Relaxed crystal structures

SrCuScSe3 (Cmcm), relaxed in r2SCAN+rVV10:
{"group": "Cmcm", "cell": {"a": 3.969, "b": 13.338, "c": 10.128}, "sites": [["Sr", "4c", 0, 0.7514, 0.25], ["Sc", "4a", 0, 0, 0], ["Cu", "4c", 0, 0.4696, 0.25], ["Se", "4c", 0, 0.075, 0.25], ["Se", "8f", 0, 0.3647, 0.0563]]}

SrYAgTe3 (Pnma), relaxed in r2SCAN+rVV10:
{"group": "Pnma", "cell": {"a": 14.614, "b": 4.392, "c": 11.609}, "sites": [["Ag", "4c", 0.0061, 0.25, 0.0846], ["Sr", "4c", 0.2776, 0.25, 0.5481], ["Y", "4c", 0.4867, 0.25, 0.8285], ["Te", "4c", 0.117, 0.25, 0.8759], ["Te", "4c", 0.1478, 0.25, 0.252], ["Te", "4c", 0.3914, 0.25, 0.0651]]}

BaYAuTe3 (Cmcm), relaxed in r2SCAN+rVV10:
{"group": "Cmcm", "cell": {"a": 4.455, "b": 14.929, "c": 11.405}, "sites": [["Ba", "4c", 0, 0.7575, 0.25], ["Y", "4a", 0, 0, 0], ["Au", "4c", 0, 0.4642, 0.25], ["Te", "4c", 0, 0.0787, 0.25], ["Te", "8f", 0, 0.3598, 0.0507]]}

SrLuAgTe3 (P21/m), relaxed in r2SCAN+rVV10:
{"group": "P2_1/m", "cell": {"a": 8.742, "b": 4.36, "c": 9.913, "beta": 104.42}, "sites": [["Ag", "2e", 0.0804, 0.25, 0.083], ["Sr", "2e", 0.2, 0.25, 0.7552], ["Lu", "2e", 0.678, 0.25, 0.6653], ["Te", "2e", 0.0948, 0.25, 0.37], ["Te", "2e", 0.5652, 0.25, 0.3482], ["Te", "2e", 0.7341, 0.25, 0.9759]]}

BaLuAgTe3 (P21/m), relaxed in r2SCAN+rVV10:
{"group": "P2_1/m", "cell": {"a": 9.015, "b": 4.447, "c": 10.038, "beta": 105.61}, "sites": [["Ag", "2e", 0.0778, 0.25, 0.0849], ["Ba", "2e", 0.2035, 0.25, 0.7546], ["Lu", "2e", 0.6784, 0.25, 0.6582], ["Te", "2e", 0.1033, 0.25, 0.3722], ["Te", "2e", 0.5526, 0.25, 0.3459], ["Te", "2e", 0.7443, 0.25, 0.9672]]}

CaLuAgTe3 (P21/m), relaxed in r2SCAN+rVV10:
{"group": "P2_1/m", "cell": {"a": 8.341, "b": 4.251, "c": 10.064, "beta": 103.71}, "sites": [["Ag", "2e", 0.0827, 0.25, 0.084], ["Ca", "2e", 0.2127, 0.25, 0.7752], ["Lu", "2e", 0.6814, 0.25, 0.6705], ["Te", "2e", 0.0741, 0.25, 0.3581], ["Te", "2e", 0.5809, 0.25, 0.3561], ["Te", "2e", 0.7167, 0.25, 0.9756]]}

CaLuAgTe3 (R3m), relaxed in r2SCAN+rVV10:
{"group": "R3m", "cell": {"a": 4.431, "c": 32.72}, "sites": [["Ca", "3a", 0, 0, 0.387], ["Lu", "3a", 0, 0, 0.1709], ["Ag", "3a", 0, 0, 0.6354], ["Te", "3a", 0, 0, 0.0021], ["Te", "3a", 0, 0, 0.7825], ["Te", "3a", 0, 0, 0.5507]]}

CaLuAgTe3 (Pnma), relaxed in r2SCAN+rVV10:
{"group": "Pnma", "cell": {"a": 14.156, "b": 4.252, "c": 11.462}, "sites": [["Ag", "4c", 0.0047, 0.25, 0.0843], ["Ca", "4c", 0.2816, 0.25, 0.5545], ["Lu", "4c", 0.4917, 0.25, 0.8263], ["Te", "4c", 0.1259, 0.25, 0.8764], ["Te", "4c", 0.1474, 0.25, 0.2527], ["Te", "4c", 0.3878, 0.25, 0.0593]]}

CaLuAgTe3 (Pnma), relaxed in r2SCAN+rVV10:
{"group": "Pnma", "cell": {"a": 11.205, "b": 4.268, "c": 14.326}, "sites": [["Ca", "4c", 0.2285, 0.25, 0.9853], ["Lu", "4c", 0.4816, 0.25, 0.7541], ["Ag", "4c", 0.2608, 0.25, 0.2761], ["Te", "4c", 0.073, 0.25, 0.3976], ["Te", "4c", 0.234, 0.25, 0.6522], ["Te", "4c", 0.4595, 0.25, 0.3908]]}
